Relaxed structures: Pt3Sb on amorphous HfO2

The learned potential PET-MAD made the oxide and the electrode by melting and quenching. DFT then relaxed the atoms toward forces of 0.1 eV/Å.

A periodic stack of oxide and electrode (Hf42O84Pt49Sb16), relaxed in r2SCAN:
191
Lattice="10.5 0 0 0 10.5 0 0 0 26.3521" pbc="T T T"
Hf 3.717 5.968 0.068
O 8.688 3.32 0.177
Hf 5.24 0.388 0.335
O 1.03 2.42 0.847
O 6.805 9.45 0.825
Hf 6.737 7.313 0.962
O 10.455 8 1.093
O 0.432 4.918 1.526
O 5.365 5.952 1.487
O 8.807 0.997 1.575
O 3.227 4.518 1.562
O 2.945 7.103 1.603
O 1.659 10.16 1.656
O 4.416 9.722 1.767
Hf 10.15 9.895 1.911
O 5.838 1.383 2.099
O 8.342 6.692 2.21
Hf 1.75 3.483 2.437
Hf 10.301 6.506 2.495
Hf 2.877 8.913 2.684
O 6.336 7.938 2.901
Hf 6.622 9.92 2.917
Hf 4.099 5.691 3.025
O 8.651 9.143 3.121
Hf 8.887 2.14 3.327
O 2.758 1.954 3.358
O 0.977 7.897 3.497
O 10.333 0.551 3.61
Hf 4.744 1.979 3.663
O 0.125 3.265 3.654
O 5.091 4.025 3.711
O 2.331 4.951 3.955
O 3.943 7.495 4.018
O 7.804 3.642 4.146
O 5.053 0.05 4.225
O 7.63 0.858 4.179
Hf 7.905 7.393 4.228
O 9.489 5.916 4.315
O 2.273 9.865 4.516
Hf 1.26 1.238 4.941
O 6.362 6.326 5.106
O 7.053 9.132 5.109
Hf 1.083 8.437 5.431
O 9.67 2.013 5.485
Hf 6.217 4.213 5.482
Hf 9.521 4.16 5.461
O 9.523 8.31 5.489
Hf 8.935 10.311 5.459
O 5.534 2.212 5.606
O 2.231 2.703 5.871
Hf 4.477 7.265 5.903
Hf 2.34 4.671 5.951
Hf 5.894 0.062 6.078
O 4.368 5.169 6.149
O 2.428 7.089 6.197
O 0.456 10.309 6.183
O 0.493 4.868 6.533
O 7.914 4.403 6.628
O 4.737 9.072 6.664
O 7.712 0.276 6.98
Pt 7.868 5.302 8.556
Sb 6.489 7.481 8.604
Sb 3.2 3.769 8.799
Sb 0.078 9.687 9.03
Pt 7.836 9.836 9.019
Sb 4.005 0.383 9.186
Pt 5.69 4.096 9.477
Pt 1.836 1.678 9.766
Sb 7.231 1.982 9.894
Sb 10.141 5.499 9.955
Pt 1.32 7.625 10.114
Pt 9.705 1.265 10.305
Pt 4.618 6.517 10.274
Pt 9.05 7.862 10.48
Pt 2.41 5.232 10.744
Pt 3.653 8.927 10.796
Pt 6.386 8.49 10.998
Pt 7.163 5.801 11.05
Pt 3.893 2.778 11.16
Pt 5.498 0.647 11.385
Pt 0.429 3.44 11.395
Pt 1.239 10.078 11.483
Pt 8.172 10.212 11.981
Pt 6.387 3.236 12.126
Pt 8.854 2.328 12.572
Pt 9.293 5.389 12.651
Pt 1.979 7.629 12.711
Sb 2.049 1.751 12.767
Pt 4.137 4.82 12.815
Pt 4.756 7.463 12.888
Sb 9.953 8.135 12.866
Pt 1.49 5.091 13.289
Pt 3.413 10.064 13.281
Pt 6.642 5.583 13.578
Pt 10.208 0.25 13.802
Sb 6.757 9 13.861
Pt 6.821 1.167 13.952
Pt 0.316 2.864 14.533
Pt 8.241 3.7 14.749
Pt 2.965 3.189 14.755
Pt 8.426 7.151 14.768
Pt 5.584 3.415 14.867
Sb 1.593 9.521 15.115
Pt 4.437 5.987 15.195
Pt 4.481 0.982 15.347
Pt 10.297 5.364 15.349
Pt 1.923 6.954 15.268
Pt 4.666 8.736 15.351
Pt 8.547 9.645 15.773
Pt 9.061 1.626 16.184
Pt 6.784 5.469 16.424
Sb 6.635 0.726 16.745
Pt 2.526 4.834 16.829
Pt 10.295 7.833 16.853
Pt 2.97 10.066 17.251
Sb 3.138 2.208 17.365
Pt 3.492 7.372 17.394
Sb 8.542 3.886 17.498
Sb 7.697 7.7 17.485
Pt 0.299 0.04 17.557
Pt 0.64 2.679 17.6
Pt 5.482 9.136 17.849
Pt 0.111 5.373 17.914
Sb 4.819 5.32 18.122
Sb 1.514 8.334 18.731
O 5.84 2.031 19.236
O 8.319 0.13 19.645
O 5.631 9.317 19.999
Hf 4.292 2.844 20.15
O 0.194 5.547 20.077
O 7.673 7.048 20.099
Hf 1.134 3.728 20.205
Hf 6.559 0.553 20.345
O 3 4.563 20.261
O 5.013 6.678 20.265
Hf 10.08 0.401 20.402
O 2.473 2.122 20.697
O 10.149 2.377 20.732
O 1.453 10.226 21.01
Hf 9.209 6.393 21.099
O 9.824 8.652 21.228
O 5.34 4.173 21.274
Hf 6.266 7.896 21.266
O 4.721 1.164 21.542
Hf 3.967 5.773 21.661
O 7.253 1.833 21.825
O 8.626 4.504 21.757
Hf 1.263 8.4 21.96
Hf 2.876 0.693 22.101
O 2.222 6.631 22.079
O 0.961 3.85 22.322
O 6.936 9.781 22.252
O 9.657 0.603 22.421
Hf 6.894 3.718 22.356
O 7.916 7.324 22.691
O 3.07 9.253 22.669
Hf 9.828 2.684 22.833
O 10.376 6.611 22.829
O 4.94 7.311 22.826
Hf 8.908 9.204 23.147
O 3.401 4.593 23.273
Hf 6.537 0.891 23.625
Hf 1.404 5.399 23.634
O 0.484 9.086 23.641
O 5.49 2.723 23.763
O 2.506 1.539 23.884
O 7.012 5.009 23.876
O 8.026 2.599 24.011
O 9.886 4.396 24.166
Hf 8.737 6.208 24.314
Hf 4.019 8.449 24.335
O 8.094 10.492 24.509
Hf 3.704 3.129 24.643
O 5.135 10.187 24.643
O 0.033 2.027 24.869
O 2.56 6.966 24.872
O 9.079 8.1 24.914
O 2.067 4.256 25.357
O 0.198 6.161 25.43
Hf 6.899 3.885 25.527
Hf 0.627 8.192 25.535
O 2.401 9.466 25.462
O 4.914 4.317 25.804
O 5.051 7.452 25.814
Hf 1.696 0.836 25.871
Hf 8.807 1.299 25.886
O 6.661 1.673 25.863
Hf 0.099 3.989 26.078
O 7.656 5.839 26.073
O 3.611 1.598 26.229
O 10.337 10.295 26.18

A periodic stack of oxide and electrode (Hf42O84Pt49Sb16), relaxed in r2SCAN:
191
Lattice="10.5 0 0 0 10.5 0 0 0 26.5122" pbc="T T T"
O 7.021 8.732 0.143
Hf 5.731 2.994 0.313
Hf 7.963 10.481 0.36
O 4.891 1.089 0.498
O 9.715 7.88 0.509
O 7.462 1.867 0.817
O 1.371 5.608 1.068
Hf 2.833 7.362 1.082
O 4.182 8.919 1.097
O 4.099 3.274 1.544
O 9.601 10.283 1.597
O 2.579 0.747 1.715
O 9.786 3.038 1.837
Hf 0.579 1.236 1.863
O 7.265 6.683 1.85
Hf 5.871 8.192 1.859
O 6.405 3.945 2.034
O 4.464 6.468 1.994
O 6.961 9.853 2.272
O 1.714 8.369 2.377
Hf 4.317 1.364 2.504
Hf 10.233 8.338 2.482
Hf 0.457 4.642 2.614
Hf 7.865 2.707 2.731
O 9.671 6.259 2.72
Hf 4.476 4.683 2.93
O 1.29 2.731 3.168
O 6.29 1.491 3.504
O 2.507 5.06 3.461
O 0.667 10.467 3.611
Hf 7.79 6.356 3.791
O 3.908 10.394 3.829
O 8.713 8.4 3.92
O 8.825 1.301 3.985
O 8.413 4.265 4
O 6.172 7.889 4.011
O 3.934 2.695 4.093
Hf 7.46 10.253 4.214
O 5.813 5.103 4.403
O 0.693 7.737 4.445
Hf 2.233 9.404 4.611
O 0.498 4.822 4.763
O 3.321 7.614 4.797
Hf 2.054 3.179 4.955
Hf 10.366 0.772 5.339
Hf 1.94 6.198 5.33
O 2.212 1.254 5.515
Hf 4.383 0.984 5.642
O 8.741 6.366 5.621
O 6.024 10.16 5.594
Hf 5.027 8.222 5.719
O 10.453 2.688 5.923
Hf 9.148 4.338 5.895
Hf 9.856 8.135 5.925
O 8.851 10.006 5.864
O 3.083 4.662 6.022
O 0.829 9.622 6.113
Hf 5.417 4.541 6.302
O 3.619 9.652 6.274
O 4.885 2.588 6.644
O 7.341 4.12 6.606
O 5.239 6.537 6.705
O 0.768 6.75 6.832
Pt 10.178 7.188 8.56
Sb 6.05 8.752 8.664
Sb 9.734 3.588 9.023
Sb 0.386 9.635 9.264
Sb 3.978 0.864 9.626
Sb 5.347 4.556 9.818
Pt 8.351 8.729 9.829
Pt 7.401 2.849 10.019
Pt 8.555 5.686 10.157
Pt 9.226 0.867 10.308
Sb 2.662 6.787 10.307
Pt 6.494 0.169 10.432
Pt 6.284 6.966 10.49
Pt 1.028 2.48 10.606
Pt 0.631 5.172 10.682
Pt 4.326 8.905 10.841
Pt 3.061 4.227 11.206
Pt 10.441 7.77 11.236
Pt 2.049 10.448 11.152
Pt 5.086 2.333 11.435
Pt 6.806 4.69 12.128
Sb 8.547 2.577 12.355
Pt 4.38 6.359 12.389
Pt 8.517 9.516 12.386
Pt 2.248 7.996 12.65
Pt 0.157 0.863 12.829
Pt 9.357 5.899 12.822
Pt 2.753 1.991 12.921
Pt 0.446 3.714 13.035
Sb 7.093 7.345 13.083
Pt 6.703 0.88 13.184
Sb 4.245 10.213 13.276
Pt 4.604 3.963 13.469
Sb 0.123 8.944 13.85
Pt 8.41 3.895 14.575
Pt 4.854 7.895 14.583
Pt 6.309 5.543 14.885
Sb 2.582 6.476 14.948
Pt 7.128 9.313 14.966
Pt 9.05 7.316 15.111
Pt 2.439 9.302 15.115
Sb 1.744 2.777 15.216
Pt 5.986 2.628 15.258
Pt 0.27 5.275 15.265
Sb 8.362 1.257 15.352
Pt 3.901 1.104 15.55
Pt 0.316 0.505 15.611
Pt 3.778 4.383 15.918
Pt 10.057 2.962 16.885
Pt 6.843 7.458 16.893
Pt 4.672 9.354 16.899
Pt 8.452 5.327 16.962
Pt 8.944 9.27 16.982
Pt 6.714 0.473 17.142
Pt 10.442 6.968 17.505
Pt 2.443 7.785 17.472
Pt 2.227 10.482 17.535
Pt 7.504 2.947 17.559
Pt 5.831 5.05 17.686
Pt 4.894 2.532 17.776
Pt 2.221 2.576 17.792
Pt 3.131 5.178 18.344
Sb 4.779 7.293 18.429
Sb 0.584 4.662 18.486
Sb 0.32 9.222 18.757
O 7.114 9.903 19.495
Hf 7.628 1.32 19.793
Hf 7.422 5.031 19.841
O 9.57 1.219 19.928
O 2.248 2.236 19.917
O 5.474 1.961 20.206
O 0.188 4.026 20.425
O 5.148 7.526 20.431
Hf 3.684 1.077 20.764
O 7.696 3.304 20.792
O 5.685 4.943 20.807
O 2.662 5.434 20.837
O 8.014 6.615 20.808
Hf 0.565 1.867 21.035
Hf 6.302 9.202 21.121
O 1.772 0.16 21.274
O 4.566 9.937 21.357
O 0.161 6.965 21.597
Hf 4.178 6.244 21.728
O 7.269 0.563 21.805
Hf 5.885 3.169 21.853
Hf 0.972 5.173 21.972
Hf 0.965 8.927 22.024
O 2.635 7.802 22.305
O 4.112 2.138 22.378
Hf 8.729 6.971 22.646
O 10.085 0.976 22.721
O 1.365 2.861 22.695
O 6.967 8.356 22.826
O 4.616 4.512 22.925
O 9.666 8.79 22.986
O 9.707 5.095 23.119
O 7.107 2.734 23.483
O 7.173 5.512 23.458
Hf 8.191 0.942 23.57
O 2.237 5.153 23.598
O 4.706 7.058 23.628
Hf 3.106 3.226 23.849
O 1.386 9.593 23.924
Hf 8.474 4.144 24.408
Hf 2.85 7.901 24.353
Hf 0.682 1.494 24.501
O 0.832 7.045 24.502
Hf 5.517 5.376 24.614
O 2.835 1.346 24.695
O 9.344 2.406 24.694
Hf 6.146 8.615 24.697
O 8.5 7.556 24.777
O 6.904 0.029 24.872
O 4.251 9.31 24.926
Hf 10.308 8.67 25.096
O 1.399 3.38 25.25
O 4.535 3.699 25.335
O 9.359 10.464 25.251
Hf 1.161 5.317 25.538
O 3.08 6.386 25.773
O 6.066 6.848 25.834
O 7.015 4.468 25.88
O 9.557 5.211 25.88
O 1.969 8.752 26.197
Hf 3.084 0.082 26.288
O 1.003 0.863 26.413
Hf 8.131 6.582 26.502

A periodic stack of oxide and electrode (Hf42O84Pt49Sb16), relaxed in r2SCAN:
191
Lattice="10.5 0 0 0 10.5 0 0 0 26.2805" pbc="T T T"
Hf 2.982 9.985 0.039
O 1.28 0.548 0.137
O 6.575 0.85 0.065
Hf 1.366 4.154 0.438
O 7.957 2.949 0.739
Hf 6.168 9.504 0.877
O 7.22 5.448 1.166
O 9.752 6.154 1.167
O 4.905 2.745 1.327
O 10.428 3.046 1.301
O 1.971 6.046 1.32
Hf 10.392 0.817 1.546
O 7.55 7.995 1.544
O 4.206 0.117 1.62
O 4.552 6.19 1.602
O 2.315 8.911 1.768
O 10.057 9.251 1.752
Hf 6.674 1.845 1.864
O 2.613 3.702 2.031
Hf 8.824 4.346 2.024
Hf 0.676 7.576 2.037
O 7.485 10.48 2.184
O 5.326 8.533 2.531
O 1.609 1.062 2.626
Hf 6.309 6.66 2.621
Hf 3.597 2.048 2.88
Hf 3.327 5.358 3.099
O 8.164 2.573 3.171
Hf 3.607 9.11 3.333
Hf 8.531 9.237 3.354
O 5.549 1.441 3.539
O 2.5 7.283 3.549
O 10.057 4.805 3.607
O 7.389 5.067 3.553
O 9.862 0.429 3.676
O 10.168 7.593 3.819
O 4.388 3.717 4.059
O 7.576 7.639 4.104
O 5.016 6.251 4.227
O 3.444 0.414 4.264
Hf 1.248 0.677 4.608
O 2.053 2.597 4.656
O 2.092 5.166 4.759
Hf 8.802 6.108 4.789
O 7.582 10.432 4.884
Hf 8.502 1.764 4.954
O 1.626 9.226 4.985
Hf 6.428 4.235 5.252
O 4.969 8.97 5.256
Hf 5.425 0.559 5.352
Hf 0.388 3.981 5.434
Hf 1.549 7.192 5.39
O 8.706 3.924 5.56
O 10.394 1.868 5.734
O 6.707 2.283 5.751
Hf 3.38 3.506 6.021
O 7.112 5.997 6.027
O 10.434 6.056 6.006
Hf 5.248 7.121 6.123
O 4.205 1.775 6.389
O 3.258 7.013 6.417
O 4.914 4.77 6.453
O 1.687 3.945 7.007
Pt 0.138 1.152 7.926
Sb 2.18 10.14 8.119
Sb 7.01 0.094 8.328
Pt 2.287 7.529 8.255
Pt 0.191 3.851 8.474
Sb 9.127 6.846 8.53
Pt 6.769 7.857 8.557
Pt 4.551 9.286 8.834
Pt 9.216 9.385 9.101
Pt 8.593 2.221 9.192
Sb 4.447 3.975 9.322
Pt 4.595 6.552 9.499
Pt 2.159 2.692 9.753
Pt 0.69 6.134 9.905
Pt 8.822 4.727 10.071
Pt 1.091 8.77 10.214
Pt 5.549 0.772 10.424
Pt 0.188 0.855 10.528
Pt 2.887 0.328 10.618
Pt 6.573 3.315 10.694
Pt 6.679 6.035 11.068
Pt 6.374 8.659 11.146
Pt 8.102 0.479 11.205
Pt 2.781 4.982 11.221
Pt 0.314 3.524 11.531
Sb 3.768 8.516 11.46
Pt 3.962 2.589 11.785
Pt 9.614 6.164 12.239
Sb 8.803 8.626 12.268
Pt 1.759 7.116 12.36
Sb 8.372 3.594 12.737
Sb 4.814 5.527 12.778
Pt 0.722 9.591 12.794
Sb 5.973 0.616 13.013
Pt 9.994 1.424 13.083
Pt 3.324 0.111 13.402
Sb 1.946 2.418 13.481
Pt 5.814 3.253 13.627
Pt 1.205 4.926 13.762
Pt 7.437 5.858 13.831
Pt 4.08 7.807 13.962
Pt 6.653 8.604 13.958
Pt 0.165 7.435 14.513
Pt 9.095 9.823 14.623
Pt 9.877 3.459 15.053
Pt 2.151 9.112 15.327
Pt 0.572 0.902 15.547
Pt 5.943 1.307 15.493
Pt 5.044 5.292 15.451
Pt 2.435 6.29 15.679
Pt 2.784 3.619 15.791
Pt 7.334 3.684 15.923
Pt 8.963 5.862 16.044
Pt 3.161 0.981 16.209
Sb 6.639 7.208 16.233
Pt 4.932 9.292 16.183
Pt 7.484 10.024 16.711
Sb 9.671 8.38 16.853
Sb 8.961 1.738 16.967
Sb 0.669 4.73 17.008
Sb 4.987 3.166 17.119
Sb 3.193 7.949 17.543
Pt 1.324 9.801 17.715
Pt 1.072 2.087 17.844
Pt 5.247 0.736 18.053
O 4.472 4.013 19.784
O 1.23 6.427 19.774
O 4.069 7.534 19.819
O 1.062 9.87 19.847
O 1.519 2.843 19.9
O 6.786 6.149 20.068
Hf 5.035 2.184 20.24
O 7.067 2.687 20.224
O 9.634 4.562 20.311
O 9.247 8.18 20.56
O 6.332 9.408 20.555
Hf 1.076 4.663 20.654
Hf 4.676 5.79 20.748
Hf 0.711 8.05 20.69
Hf 1.075 1.119 20.809
Hf 7.778 4.545 20.836
O 3.57 0.679 20.93
Hf 7.421 7.845 21.117
Hf 4.386 9.126 21.051
O 9.662 1.194 21.25
O 2.945 5.263 21.701
Hf 7.766 1.531 21.839
O 2.41 8.711 21.844
O 5.638 1.585 22.105
O 5.835 4.737 22.067
O 5.337 7.401 22.081
O 8.239 5.897 22.428
O 8.006 3.295 22.648
O 0.437 7.23 22.612
O 1.749 1.533 22.7
O 0.732 4.48 22.651
O 7.508 8.565 23.034
O 4.743 9.709 23.046
Hf 3.807 1.08 23.127
O 3.824 3.164 23.558
O 7.85 0.659 23.67
Hf 2.58 4.782 23.651
Hf 6.853 4.806 23.746
Hf 9.963 5.764 23.703
Hf 1.73 8.393 23.732
O 0.104 9.851 23.69
Hf 5.69 8.187 23.959
O 3.26 6.817 24.065
O 2.518 10.186 24.255
Hf 8.79 9.468 24.413
Hf 0.766 1.245 24.525
O 9.865 2.585 24.559
O 6.225 6.385 24.833
O 6.279 3.231 24.873
O 9.478 7.53 24.855
O 8.534 5.059 24.978
O 1.015 5.373 25.021
O 4.165 1.048 25.227
Hf 8.057 2.058 25.21
O 2.022 2.802 25.402
O 7.148 8.729 25.51
Hf 4.427 2.942 25.628
O 3.51 4.805 25.678
O 1.918 8.167 25.788
O 9.28 0.443 25.907
O 4.599 8.551 25.921
Hf 3.39 6.762 26.21
Hf 8.071 6.761 26.174

A periodic stack of oxide and electrode (Hf42O84Pt49Sb16), relaxed in r2SCAN:
191
Lattice="10.5 0 0 0 10.5 0 0 0 26.1977" pbc="T T T"
O 9.623 0.473 0.055
Hf 3.354 2.05 0.103
Hf 3.043 7.497 0.234
Hf 7.207 7.461 0.385
O 1.383 1.586 0.706
O 7.238 0.021 0.764
O 8.95 6.19 0.8
O 3.903 5.861 1.015
O 9.127 3.114 1.113
O 2.894 9.409 1.055
O 1.2 6.902 1.158
O 5.228 8.047 1.214
O 4.394 3.361 1.355
Hf 7.376 1.955 1.538
O 6.519 5.621 1.513
Hf 5.039 10.08 1.615
O 0.572 9.729 1.831
Hf 9.064 9.771 1.847
O 3.532 1.215 2.085
Hf 8.456 4.821 2.15
O 7.606 8.363 2.264
Hf 5.002 6.327 2.723
O 6.023 0.902 2.815
O 8.711 0.987 2.811
O 1.954 4.168 2.829
Hf 1.409 6.083 2.917
Hf 2.142 10.426 2.938
O 7.203 3.386 2.997
Hf 3.561 3.023 3.236
O 3.111 7.037 3.297
O 10.027 4.611 3.491
O 4.116 9.766 3.522
O 7.907 6.074 3.697
O 4.893 4.632 3.761
O 1.87 1.694 3.879
O 9.344 9.279 3.92
O 0.3 6.884 4.303
O 5.525 7.546 4.285
Hf 7.538 8.049 4.264
Hf 0.787 3.304 4.571
O 1.826 9.23 4.639
Hf 5.424 0.457 4.804
O 4.616 2.297 4.818
Hf 8.717 0.655 4.947
Hf 6.357 3.566 4.852
Hf 3.653 8.218 5.048
O 7.026 9.794 5.059
O 9.833 2.215 5.188
Hf 9.184 5.611 5.288
O 7.018 1.748 5.377
O 2.497 4.033 5.393
Hf 0.063 8.585 5.522
O 8.705 7.475 5.817
O 7.655 4.556 5.899
O 4.388 9.77 6.107
O 0.2 4.651 6.181
O 3.218 6.708 6.171
O 9.756 10.172 6.36
Hf 2.006 5.324 6.856
O 0.693 7.317 6.991
Sb 2.251 1.293 7.702
Sb 5.456 3.889 7.941
Pt 4.113 9.896 8.193
Pt 2.793 3.577 8.839
Sb 0.24 7.809 8.91
Pt 9.298 0.049 9.085
Pt 7.332 2.425 9.108
Sb 9.354 4.173 9.223
Pt 5.619 7.96 9.304
Pt 6.703 10.361 9.289
Pt 4.749 1.757 9.418
Pt 7.18 5.638 9.427
Pt 2.933 7.761 9.402
Pt 0.466 2.119 9.489
Pt 8.267 8.115 9.457
Pt 4.464 5.605 9.576
Pt 1.487 10.027 9.578
Pt 1.194 5.512 9.69
Pt 4.249 9.892 10.804
Pt 2.629 1.604 11.143
Pt 5.941 3.811 11.155
Pt 9.45 5.741 11.36
Sb 9.631 0.577 11.52
Pt 8.497 2.971 11.598
Pt 3.23 4.335 11.575
Pt 1.241 7.635 11.617
Pt 6.711 7.523 11.705
Pt 6.378 1.021 11.795
Pt 0.668 3.614 11.795
Pt 3.988 7.185 11.836
Pt 9.207 8.342 11.984
Sb 2.401 9.67 12.694
Sb 4.42 2.354 12.834
Sb 5.87 5.482 13.176
Pt 0.978 1.189 13.322
Sb 1.823 5.705 13.305
Sb 6.262 9.495 13.357
Pt 8.283 6.488 13.78
Sb 9.132 4.009 13.91
Pt 9.27 10.171 13.966
Pt 7.57 1.902 14.123
Pt 0.286 7.904 14.226
Pt 1.107 3.487 14.594
Pt 3.924 6.446 14.606
Pt 3.995 9.176 14.622
Pt 5.458 3.518 14.919
Pt 3.294 1.57 15.032
Pt 7.522 8.809 15.534
Pt 5.756 0.627 15.765
Pt 9.77 1.655 15.808
Pt 1.235 5.863 15.957
Pt 7.04 5.527 16.06
Pt 3.207 3.954 16.307
Sb 9.306 6.923 16.292
Pt 2.016 8.364 16.311
Pt 5.4 7.678 16.457
Pt 10.017 9.45 16.533
Pt 7.282 2.78 16.786
Pt 9.514 4.279 16.765
Pt 1.591 0.507 16.867
Sb 3.976 9.849 17.301
Sb 7.884 0.297 17.351
Sb 1.121 2.974 17.448
Pt 3.463 6.331 17.473
Sb 5.383 4.451 17.741
O 0.455 9.164 19.436
O 1.001 2.763 19.543
Hf 0.817 0.547 19.843
O 7.52 3.671 20.039
O 1.622 6.143 19.956
O 5.307 1.526 20.082
Hf 7.374 1.724 20.111
O 5.784 5.912 20.137
O 4 8.432 20.115
O 9.334 1.102 20.319
Hf 3.886 6.437 20.271
Hf 0.073 7.424 20.311
O 3.305 4.352 20.504
O 8.496 7.521 20.474
O 6.674 9.983 20.51
O 2.787 0.81 20.662
Hf 1.237 4.3 20.893
Hf 7.568 5.433 20.983
O 9.796 5.407 21.039
Hf 4.604 10.076 20.982
Hf 4.197 2.715 21.26
O 0.598 0.278 21.824
Hf 7.532 8.75 21.766
O 0.725 7.975 21.997
O 7.531 1.81 22.093
O 10.417 3.145 22.242
O 5.427 3.602 22.436
O 3.779 6.73 22.354
O 6.916 6.888 22.401
Hf 9.52 1.374 22.511
O 2.528 2.899 22.519
O 5.568 9.041 22.617
O 4.393 1.001 22.656
O 1.418 5.299 22.726
O 2.989 9.458 22.744
Hf 2.189 0.847 22.876
O 7.86 4.444 22.857
O 8.627 9.88 23.056
Hf 9.767 4.939 23.181
Hf 2.149 7.645 23.26
Hf 6.727 2.772 23.773
O 9.66 6.807 23.848
Hf 5.481 7.082 23.764
Hf 2.8 4.429 24.009
O 0.525 1.07 24.221
Hf 4.743 10.173 24.234
O 6.469 0.804 24.282
O 8.731 2.08 24.383
O 4.408 5.522 24.54
O 3.966 8.213 24.76
O 2.829 0.478 24.855
O 4.436 3.116 24.888
O 2.004 6.248 24.959
O 6.558 8.723 24.975
Hf 8.055 10.257 24.99
O 10.162 4.581 25.135
O 1.197 8.495 25.075
O 6.609 6.115 25.221
O 1.9 3.341 25.354
Hf 10.396 6.755 25.636
Hf 10.372 2.607 25.725
O 6.785 3.156 26.023
Hf 1.104 10.288 25.984
Hf 5.342 4.617 26.145
O 8.967 8.533 26.105
O 4.833 0.574 26.153
